Relaxed structures: Pm-3m CoGa(110) on Fm-3m NaCl(100)

4 cells of CoGa(110) on 3 of NaCl(100), with [001] along [001]; the film is strained by +3.8% and −2.1% in the plane and +0.1% along its normal. The learned potential PET-MAD placed the film on the substrate, for up to three pairs of terminations. DFT then relaxed up to 6 Å on each side of the interface, with the rest of the substrate held and the rest of the film rigid, and the same atoms of each slab alone.

The interface (21 Cl, 24 Co, 24 Ga and 21 Na atoms), relaxed in r2SCAN+rVV10:
90
Lattice="3.9255 3.9255 0 -7.8509 3.9255 0 0 0 43.2" pbc="T T F"
Cl -1.96 1.96 6.649
Cl -5.885 5.886 6.649
Cl -1.96 5.886 6.649
Na -7.848 3.925 6.755
Na -3.922 3.925 6.755
Na 0.003 3.925 6.755
Na -1.952 1.968 9.463
Cl -7.848 3.925 9.494
Cl -3.923 3.925 9.494
Cl 0.003 3.925 9.494
Na -5.877 5.893 9.463
Na -1.952 5.893 9.463
Na 0 0 12.261
Cl -1.963 1.963 12.261
Cl 1.963 1.963 12.261
Na -3.925 3.925 12.261
Na 0 3.925 12.261
Cl -1.963 5.888 12.261
Cl 0 0 15.037
Na -1.963 1.963 15.037
Na 1.963 1.963 15.037
Cl -3.925 3.925 15.037
Cl 0 3.925 15.037
Na -1.963 5.888 15.037
Na 0 0 17.813
Cl -1.963 1.963 17.813
Cl 1.963 1.963 17.813
Na -3.925 3.925 17.813
Na 0 3.925 17.813
Cl -1.963 5.888 17.813
Na -1.97 1.999 20.528
Na -1.963 5.918 20.539
Cl -0.003 0.033 20.629
Na 1.961 1.995 20.611
Cl 0.019 3.936 20.57
Cl -3.951 3.981 20.585
Cl -1.943 1.994 23.2
Cl -1.997 5.973 23.221
Na -0.067 4.046 23.33
Na -3.87 3.923 23.382
Na -0.008 0.07 23.459
Cl 1.932 2.064 23.818
Ga -0.629 2.683 26.349
Ga 1.377 4.688 26.337
Co 1.847 2.209 26.367
Ga -5.5 3.639 26.359
Ga -3.507 5.637 26.358
Co -0.095 0.229 26.575
Co -3.081 3.212 26.578
Co -1.047 5.112 26.562
Ga 0.894 1.232 28.422
Ga 2.828 3.166 28.421
Co -1.573 1.707 28.492
Ga -4.027 2.197 28.473
Co 0.406 3.655 28.468
Ga -2.062 4.163 28.472
Co -4.533 4.668 28.477
Co -2.554 6.614 28.498
Co -0.102 0.237 30.451
Co 1.86 2.201 30.456
Ga -0.59 2.689 30.454
Co -3.051 3.186 30.474
Ga -5.501 3.675 30.457
Ga 1.372 4.651 30.454
Co -1.078 5.139 30.474
Ga -3.54 5.636 30.457
Ga 0.879 1.219 32.471
Co -1.574 1.709 32.453
Ga -4.027 2.201 32.471
Ga 2.842 3.182 32.471
Co 0.388 3.672 32.453
Ga -2.065 4.163 32.471
Co -4.519 4.653 32.453
Co -2.556 6.616 32.453
Co -0.103 0.236 34.432
Co 1.86 2.199 34.432
Co -3.047 3.18 34.432
Co -1.084 5.143 34.432
Ga -0.592 2.691 34.464
Ga -5.499 3.672 34.464
Ga 1.37 4.654 34.464
Ga -3.537 5.635 34.464
Co -1.57 1.705 36.359
Co 0.392 3.668 36.359
Co -4.515 4.649 36.359
Co -2.552 6.612 36.359
Ga 0.883 1.216 36.612
Ga -4.024 2.197 36.612
Ga 2.845 3.178 36.612
Ga -2.062 4.16 36.612

The strained slab of Pm-3m CoGa(110) alone (24 Co and 24 Ga atoms), relaxed in r2SCAN+rVV10:
48
Lattice="3.9255 3.9255 0 -7.8509 3.9255 0 0 0 24" pbc="T T F"
Ga -0.598 2.71 6.853
Ga -5.505 3.692 6.853
Ga 1.364 4.674 6.854
Ga -3.542 5.655 6.853
Co -0.108 0.256 7.108
Co 1.856 2.218 7.107
Co -3.05 3.2 7.107
Co -1.091 5.162 7.107
Ga 0.87 1.241 9.003
Co -1.584 1.731 9.035
Ga -4.037 2.222 9.002
Ga 2.833 3.204 9.003
Co 0.379 3.693 9.035
Ga -2.074 4.185 9.003
Co -4.528 4.675 9.035
Co -2.566 6.638 9.035
Co -0.112 0.259 11.015
Co 1.85 2.222 11.015
Ga -0.603 2.712 10.995
Co -3.057 3.203 11.014
Ga -5.509 3.694 10.994
Ga 1.36 4.676 10.994
Co -1.093 5.165 11.015
Ga -3.546 5.657 10.995
Ga 0.87 1.24 13.006
Co -1.584 1.73 12.988
Ga -4.037 2.221 13.006
Ga 2.833 3.202 13.006
Co 0.379 3.692 12.988
Ga -2.074 4.184 13.006
Co -4.528 4.674 12.988
Co -2.565 6.637 12.988
Co -0.112 0.257 14.967
Co 1.851 2.22 14.967
Ga -0.602 2.711 14.999
Co -3.056 3.201 14.967
Ga -5.509 3.693 14.999
Ga 1.361 4.674 14.999
Co -1.093 5.164 14.967
Ga -3.546 5.655 14.999
Co -1.58 1.726 16.894
Co 0.383 3.688 16.894
Co -4.524 4.67 16.894
Co -2.561 6.633 16.894
Ga 0.873 1.236 17.147
Ga -4.034 2.217 17.147
Ga 2.836 3.199 17.147
Ga -2.071 4.18 17.147
